Relaxed structures from a DFT study of an O vacancy near the interface of HfO2/SiO2 on Si(001)

They can include metastable forms and reference structures, such as a clean host or a free molecule. Learned potentials proposed many of the starting structures, and made any amorphous part.

A periodic cell (H8Hf66O259Si244), relaxed in HSE06:
577
Lattice="10.8885 10.8885 0 -10.8885 10.8885 0 1.0762 -0.3654 37.9438" pbc="T T T"
O -2.563 8.106 0.208
O 2.855 13.614 0.161
O -2.568 18.997 0.197
Si -1.426 9.263 0.265
Si -7.115 14.499 0.332
Si 4.034 14.737 0.29
Si -1.427 20.15 0.255
Si 1.844 1.964 0.414
Si 1.996 7.009 0.384
Si -6.766 9.412 0.431
Si 4.098 9.362 0.429
Si 1.597 12.613 0.421
Si 2.012 17.96 0.377
Si -3.676 6.963 0.498
Si -3.687 17.858 0.487
Si -1.662 3.566 0.627
Si -3.432 12.676 0.588
Si 7.529 12.687 0.581
Si -1.743 14.445 0.626
Si 0.244 8.138 1.549
Si 0.242 19.044 1.541
Si 2.83 10.932 1.615
Si -8.014 11.022 1.603
Si 2.983 5.38 1.724
Si -5.249 8.187 1.745
Si 5.636 8.179 1.745
Si -2.422 10.901 1.715
Si 8.493 10.898 1.711
Si -5.306 13.634 1.666
Si 5.682 13.668 1.655
Si 3.026 16.353 1.712
Si 0.188 2.778 1.849
Si -2.561 5.376 1.802
Si 0.09 13.645 1.846
Si -2.592 16.271 1.797
Si -1.103 6.794 3.004
Si 1.527 9.528 2.993
Si -9.351 9.576 2.954
Si 7.036 9.565 3.04
Si -6.611 12.251 3.049
Si 4.276 12.261 2.966
Si -1.105 17.681 2.987
Si 1.539 4.172 3.142
Si -6.547 6.8 3.121
Si 4.33 6.762 3.094
Si -3.856 9.562 3.053
Si -4.006 14.99 3.127
Si 1.553 15.046 3.054
Si -1.063 1.294 3.154
Si -3.958 4.107 3.153
Si -1.114 12.176 3.184
Si -2.517 2.705 4.407
Si -7.98 8.21 4.354
Si -2.485 8.161 4.374
Si 2.912 8.172 4.363
Si -5.248 10.893 4.414
Si 5.633 10.911 4.373
Si -7.966 13.628 4.416
Si -2.562 13.596 4.409
Si 2.927 13.625 4.359
Si 0.209 16.376 4.427
Si -2.484 19.049 4.363
Si -5.244 5.466 4.528
Si 0.192 5.507 4.479
Si 5.633 5.461 4.53
Si -10.623 10.838 4.484
Si 0.252 10.832 4.485
Si 4.284 9.532 5.739
Si -1.17 14.977 5.748
Si -1.168 4.087 5.779
Si 4.253 4.084 5.816
Si -3.835 6.831 5.802
Si 7.053 6.831 5.79
Si 1.57 6.856 5.787
Si -6.611 9.53 5.766
Si -1.152 9.497 5.792
Si -9.29 12.253 5.801
Si -3.903 12.253 5.781
Si 1.603 12.258 5.77
Si 6.995 12.251 5.754
Si 4.25 14.967 5.786
Si 1.567 17.743 5.753
Si -1.148 20.384 5.779
Si 0.206 2.727 7.134
Si 2.907 5.476 7.138
Si -5.232 8.183 7.136
Si 5.659 8.188 7.123
Si -2.523 10.887 7.11
Si 2.95 10.901 7.139
Si 8.366 10.885 7.096
Si -5.249 13.616 7.141
Si 0.205 13.616 7.109
Si 5.643 13.615 7.116
Si -2.5 16.334 7.149
Si 2.908 16.365 7.111
Si 0.207 19.046 7.15
Si -2.506 5.445 7.165
Si 0.206 8.165 7.166
Si -7.939 10.9 7.162
Si -1.179 1.358 8.468
Si -3.898 4.078 8.49
Si 1.557 4.115 8.485
Si -6.6 6.803 8.482
Si -1.147 6.806 8.528
Si 4.295 6.813 8.485
Si -9.322 9.523 8.492
Si -3.864 9.547 8.491
Si 1.572 9.535 8.492
Si 7.027 9.546 8.483
Si -6.576 12.265 8.519
Si -1.17 12.252 8.465
Si 4.316 12.264 8.499
Si -3.888 14.971 8.491
Si 1.555 15.006 8.464
Si -1.147 17.693 8.518
Si 2.95 2.784 9.829
Si -7.939 8.177 9.849
Si 2.951 8.184 9.85
Si 0.169 10.873 9.82
Si 11.053 10.866 9.818
Si -2.539 13.596 9.845
Si 8.342 13.594 9.845
Si 2.951 13.673 9.81
Si -5.247 5.442 9.852
Si 0.207 5.443 9.878
Si 5.647 5.447 9.852
Si -2.525 8.177 9.867
Si 8.365 8.177 9.861
Si -5.195 10.91 9.862
Si 5.693 10.911 9.852
Si 0.208 16.33 9.868
Si 1.558 1.377 11.06
Si 1.564 12.272 11.056
Si -1.208 4.083 11.183
Si -3.905 6.816 11.205
Si 1.584 6.823 11.206
Si 6.987 6.818 11.205
Si -6.535 9.531 11.186
Si 4.356 9.536 11.185
Si -1.202 14.974 11.182
Si 1.581 17.706 11.205
Si 4.314 4.106 11.26
Si -1.184 9.54 11.251
Si 9.701 9.536 11.251
Si -3.862 12.247 11.276
Si 7.021 12.245 11.274
Si 4.308 14.99 11.256
Si 0.17 2.653 12.417
Si -7.924 10.972 12.387
Si 2.968 10.977 12.386
Si 0.175 13.545 12.417
Si -2.555 5.464 12.558
Si 2.963 5.518 12.593
Si -5.209 8.179 12.621
Si 0.218 8.175 12.564
Si 5.681 8.182 12.62
Si -5.214 13.619 12.645
Si 5.671 13.617 12.643
Si -2.551 16.353 12.557
Si 2.961 16.404 12.592
Si 0.216 19.061 12.563
Si -2.559 10.85 12.685
Si 8.327 10.848 12.683
Si 1.527 4.043 13.689
Si -9.224 9.604 13.727
Si 1.667 9.608 13.726
Si 1.528 14.933 13.693
Si -1.162 6.818 13.912
Si -6.613 12.203 13.913
Si -1.102 12.213 13.909
Si 4.275 12.204 13.916
Si 9.783 12.21 13.91
Si -1.161 17.706 13.915
Si -6.639 6.922 14.035
Si 4.251 6.924 14.035
Si -3.878 15.014 14.007
Si 7.007 15.012 14.006
Si -3.886 9.479 14.137
Si 7.003 9.479 14.139
Si 2.617 2.52 15.05
Si 0.04 5.179 15.047
Si 0.041 16.069 15.05
Si 0.559 0.185 15.145
Si 0.561 11.076 15.146
Si 2.618 13.41 15.053
Si -2.169 2.968 15.166
Si -7.612 8.779 15.202
Si 3.277 8.781 15.202
Si -5.793 10.403 15.214
Si 5.096 10.404 15.216
Si -2.166 13.858 15.167
Si -5.037 5.768 15.299
Si 5.853 5.769 15.299
Si -2.649 7.845 15.451
Si 8.24 7.846 15.453
O 1.559 1.397 15.583
O -1.055 4.084 15.644
O 1.56 12.286 15.587
O -1.053 14.974 15.648
O -3.828 6.765 15.751
O 7.061 6.766 15.753
H 0.823 5.802 16.135
H 0.825 16.693 16.138
O 3.039 3.333 16.391
O 3.041 14.222 16.393
O 0.318 10.254 16.546
O -2.721 13.089 16.497
O 8.165 13.089 16.497
O 0.319 21.142 16.547
H -5.515 10.83 16.615
H 5.374 10.831 16.617
O 5.124 5.402 16.707
O 2.496 8.664 16.671
O 5.123 16.291 16.709
O 2.497 19.552 16.672
O -1.979 8.1 16.938
O -1.978 18.99 16.939
Si 1.29 9.373 17.518
Si 1.291 20.261 17.519
Si 2.579 3.394 17.939
Si 2.579 14.283 17.941
O -4.423 14.431 17.894
O 6.465 14.432 17.895
O -0.85 5.932 17.984
Si -3.031 13.613 17.994
Si 7.857 13.614 17.994
O -0.851 16.821 17.985
O 1.062 3.998 18.068
Si 5.31 4.647 18.113
O 1.062 14.887 18.069
Si 5.31 15.537 18.114
Si -1.097 7.52 18.181
O 0.34 8.26 18.204
Si -1.096 18.409 18.182
O 0.341 19.148 18.205
O -1.673 3.494 18.473
O -1.673 14.383 18.474
O 3.82 4.216 18.613
Si -0.394 4.51 18.633
O -8.231 12.802 18.555
O 2.658 12.803 18.556
O 3.819 15.106 18.615
Si -0.394 15.399 18.634
O -8.921 10.273 18.68
O 1.967 10.274 18.679
O -3.42 12.397 18.958
O 7.469 12.398 18.959
O -4.95 5.57 19.288
O 5.939 5.569 19.288
Si -8.829 11.662 19.51
Si 2.059 11.662 19.51
O -1.866 7.765 19.617
O -1.865 18.653 19.618
O 0.556 1.274 19.883
O 0.555 12.163 19.883
O -4.228 10.089 19.972
O 6.661 10.089 19.971
O -0.185 4.743 20.206
Si -3.36 11.447 20.247
Si 7.529 11.447 20.248
O -0.184 15.632 20.207
O -1.768 11.155 20.449
O 9.121 11.154 20.448
Si -4.516 5.198 20.805
Si -4.515 16.086 20.804
O -7.962 11.499 20.857
O 2.925 11.498 20.857
Si -0.503 1.041 21.053
O -3.076 4.546 21.09
Si -0.503 11.93 21.053
O -3.075 15.434 21.09
Si -1.694 7.999 21.216
Si -1.693 18.888 21.217
Hf -4.897 8.811 21.295
Hf 5.993 8.81 21.294
O -5.62 15.065 21.439
O 5.267 15.065 21.44
O -4.523 6.672 21.5
O 6.367 6.672 21.5
O -0.536 8.957 21.614
O -3.824 12.112 21.634
O 7.066 12.112 21.635
O -0.535 19.846 21.615
O 3.243 5.781 21.672
O 3.242 16.669 21.673
Hf -1.182 4.477 21.822
Hf -1.181 15.366 21.822
O -0.859 2.426 21.894
O -6.741 8.248 21.882
O 4.149 8.248 21.881
O -0.859 13.314 21.894
O -3.042 8.568 22.031
O 7.848 8.568 22.031
O -1.578 6.586 22.062
O -1.578 17.475 22.062
O 2.843 3.17 22.174
Si 3.879 4.39 22.198
O 1.554 7.725 22.151
O 2.843 14.059 22.175
Si 3.878 15.279 22.199
O 1.553 18.613 22.154
O 0.152 0.293 22.334
O 0.153 11.182 22.333
Si 3.013 7.21 22.373
Si 3.013 18.098 22.375
O -5.477 10.274 22.576
O 5.414 10.273 22.576
Hf -7.759 11.945 22.77
Hf 3.129 11.945 22.771
O 0.382 4.82 23.148
Hf 0.695 9.254 23.128
O 0.382 15.709 23.149
Hf 0.695 20.142 23.131
Hf -3.317 6.649 23.321
O -8.297 9.981 23.281
O 2.592 9.98 23.28
Hf -3.316 17.537 23.321
Hf -4.316 11.754 23.523
Hf 6.574 11.753 23.524
O -6.005 12.84 23.573
O 4.884 12.84 23.572
O 1.58 1.837 23.721
O 1.58 12.726 23.721
O -4.424 5.026 23.829
O -4.424 15.914 23.829
Hf -0.456 1.561 23.949
O 3.834 4.621 23.852
O -2.04 4.882 23.943
Hf -0.456 12.45 23.949
O 3.834 15.509 23.853
O -2.04 15.771 23.944
O 3.345 7.232 24.045
O -5.013 7.624 24.045
O 5.876 7.624 24.045
O -2.488 12.89 24.003
O 8.402 12.89 24.003
O 3.345 18.12 24.047
Hf -6.449 9.213 24.128
Hf 4.44 9.212 24.126
Hf 1.837 3.848 24.176
Hf 1.837 14.736 24.178
Hf -0.47 6.05 24.727
O 0.568 7.846 24.66
O -0.252 10.631 24.733
O 10.637 10.631 24.736
Hf -0.47 16.938 24.728
O 0.568 18.735 24.662
O -2.168 7.454 24.78
O -2.168 18.342 24.781
O -4.671 10.171 24.892
O 6.217 10.172 24.894
Hf 5.038 5.936 24.993
Hf -3.395 14.513 25.017
Hf 7.494 14.513 25.017
Hf 5.037 16.825 24.994
O -7.179 11.234 25.072
O 3.709 11.235 25.069
O 0.111 3.08 25.26
O 0.111 13.968 25.261
O 1.369 5.501 25.453
O -4.32 12.583 25.526
O 6.569 12.583 25.525
O 1.369 16.39 25.455
Hf -6.358 13.092 25.708
Hf 4.532 13.093 25.706
O 2.708 3.023 25.892
O 2.708 13.911 25.893
O -5.31 14.912 25.935
O 5.579 14.912 25.935
Hf 2.152 7.332 26.009
O -7.184 8.79 26.027
O 3.705 8.79 26.025
Hf 2.151 18.221 26.012
O -4.197 6.286 26.334
O 6.692 6.284 26.334
O 3.748 6.042 26.509
O -2.28 9.78 26.519
O 8.607 9.781 26.52
O 3.748 16.93 26.511
O -1.107 6.011 26.604
O -1.107 16.9 26.605
Hf -2.59 7.593 26.781
Hf 8.297 7.594 26.782
Hf -0.361 10.443 26.788
Hf 10.525 10.444 26.791
Hf -4.061 10.659 26.751
Hf 6.825 10.659 26.754
O 1.456 0.788 26.862
O -2.908 3.769 26.913
O 1.279 9.135 26.872
Hf -7.87 10.485 26.915
Hf 3.019 10.485 26.912
O 1.456 11.676 26.859
O -2.909 14.656 26.913
O 1.278 20.025 26.875
O -0.96 1.471 27.048
O -0.961 12.358 27.047
Hf 0.934 2.725 27.16
Hf 0.935 13.613 27.163
O 4.689 11.805 27.349
O -6.202 11.805 27.352
O -4.387 8.844 27.564
O 6.503 8.84 27.564
Hf -4.381 4.934 27.901
Hf -4.382 15.82 27.902
O -0.915 7.946 28.019
O -0.916 18.834 28.02
O 1.937 6.913 28.064
O 1.938 17.804 28.068
O -0.505 3.927 28.203
O -3.632 12.04 28.183
O 7.257 12.043 28.182
O -0.507 14.815 28.203
O 2.238 3.797 28.321
O 2.238 14.69 28.322
Hf -2.02 13.399 28.381
Hf 8.869 13.401 28.383
Hf 3.375 5.482 28.493
O -2.865 6.187 28.547
O -5.984 14.585 28.477
O 4.906 14.586 28.476
Hf 3.376 16.373 28.496
O -2.866 17.074 28.549
Hf -0.933 5.872 28.746
Hf -0.934 16.76 28.746
O -5.675 6.416 28.848
O 5.213 6.414 28.848
O -8.116 9.73 28.877
O 2.775 9.727 28.873
O -0.266 10.339 28.867
O 10.62 10.341 28.871
Hf 0.832 8.522 28.974
Hf 0.83 19.413 28.976
Hf -5.298 12.778 29.206
Hf 5.592 12.783 29.204
O 0.921 1.881 29.368
Hf -5.125 8.355 29.393
Hf 5.766 8.351 29.394
O 0.923 12.771 29.359
O -3.593 14.364 29.413
O 7.296 14.368 29.413
O -5.492 10.505 29.657
O 5.4 10.5 29.652
O -7.165 12.411 29.908
O 3.728 12.41 29.902
O 0.175 6.95 30.11
O 0.175 17.837 30.111
Hf 2.354 2.988 30.206
Hf 2.356 13.875 30.205
O -1.621 12.768 30.267
O 9.264 12.769 30.27
O 2.885 5.124 30.375
O -3.515 8.231 30.378
O 7.376 8.232 30.38
O 2.893 16.007 30.38
Hf -7.289 10.383 30.533
Hf 3.604 10.379 30.526
Hf 0.007 11.385 30.578
Hf 10.89 11.385 30.587
O -1.343 4.654 30.761
O -1.344 15.54 30.766
O -6.475 8.502 30.902
O 4.417 8.499 30.904
O 0.912 9.369 30.88
O 0.909 20.258 30.883
O -5.03 13.378 31.249
O 5.856 13.388 31.247
Hf -2.958 14.135 31.402
Hf 7.929 14.138 31.402
O 1.935 0.858 31.625
O 1.944 11.745 31.606
O 1.07 3.698 31.673
O 1.069 14.582 31.671
Si -3.172 8.418 31.942
Si 7.718 8.418 31.945
Si -0.3 4.506 31.975
Si -0.3 15.389 31.978
O 3.524 3.409 32.057
O -3.812 4.929 32.096
Hf 0.276 7.877 32.14
O 3.517 14.288 32.064
O -3.816 15.816 32.087
Hf 0.277 18.759 32.138
O -1.712 7.856 32.192
O -1.711 18.744 32.193
O 2.405 7.227 32.264
O -3.417 9.96 32.33
O 7.47 9.959 32.335
O -1.001 10.985 32.27
O 9.88 10.994 32.281
O 2.406 18.111 32.26
Hf 2.524 5.202 32.46
Si -6.057 13.494 32.513
Si 4.831 13.492 32.516
Hf 2.523 16.086 32.465
O 0.358 5.826 32.613
O -3.057 12.601 32.638
O 7.821 12.605 32.637
O 0.361 16.709 32.617
O 3.21 9.849 32.705
O -7.676 9.85 32.707
O -4.373 7.597 32.761
O 6.516 7.595 32.762
Si -2.463 11.14 32.928
Si 8.415 11.146 32.934
O -6.651 12.022 32.889
O 4.247 12.015 32.88
O 4.737 5.964 32.952
Hf -6.824 7.965 32.961
Hf 4.062 7.967 32.968
Si -8.157 11.366 33.012
Si 2.739 11.371 32.996
O 4.739 16.852 32.955
O -1.104 3.601 33.09
Si -4.502 5.949 33.104
Si 6.385 5.947 33.097
O -1.101 14.486 33.094
O -5.437 14.2 33.85
O 0.294 8.718 33.935
O 5.432 14.194 33.857
O 0.297 19.604 33.931
O 1.913 0.761 34.344
O 1.918 11.677 34.313
O 2.438 5.221 34.42
O 2.451 16.117 34.426
O -3.695 5.848 34.517
O -3.698 16.728 34.511
O -2.592 10.954 34.551
O 8.271 10.967 34.557
Si -0.897 3.442 34.746
O 3.425 7.628 34.825
Si -0.893 14.327 34.752
O 3.425 18.534 34.818
O 0.623 2.877 35.095
O 0.63 13.776 35.102
O -1.624 18.346 35.247
O 3.491 2.521 35.257
O -1.251 4.912 35.301
O -1.625 7.461 35.256
O -2.083 13.39 35.272
O 3.49 13.412 35.342
O 8.798 13.402 35.266
O -1.257 15.796 35.304
Si 1.968 1.963 35.446
Si 2.448 6.468 35.444
Si -0.134 8.142 35.369
Si -5.779 13.638 35.356
Si 5.114 13.675 35.384
Si 2.456 17.37 35.442
Si -0.133 19.027 35.364
Si -2.401 6.061 35.486
O -4.672 12.436 35.483
O 6.208 12.459 35.528
Si 1.96 12.837 35.456
Si -2.404 16.948 35.48
Si -3.059 12.123 35.559
Si 7.821 12.138 35.571
O 0.945 6.999 35.734
O 0.947 17.885 35.731
O -0.089 9.218 36.615
O 5.432 14.677 36.63
O -0.089 20.108 36.605
O -5.599 14.524 36.704
O 2.861 5.888 36.905
O 1.875 12.136 36.912
O 2.891 16.819 36.907
O 2.012 1.387 36.954
O -3.024 5.995 36.983
O -3.036 16.888 36.972
H 5.802 9.556 37.146
O -2.755 11.676 37.069
O 8.164 11.691 37.073
H -0.147 3.638 37.231
H -5.04 9.586 37.151
H -0.205 14.485 37.228
O 4.1 7.846 37.932
O -6.802 7.934 37.926
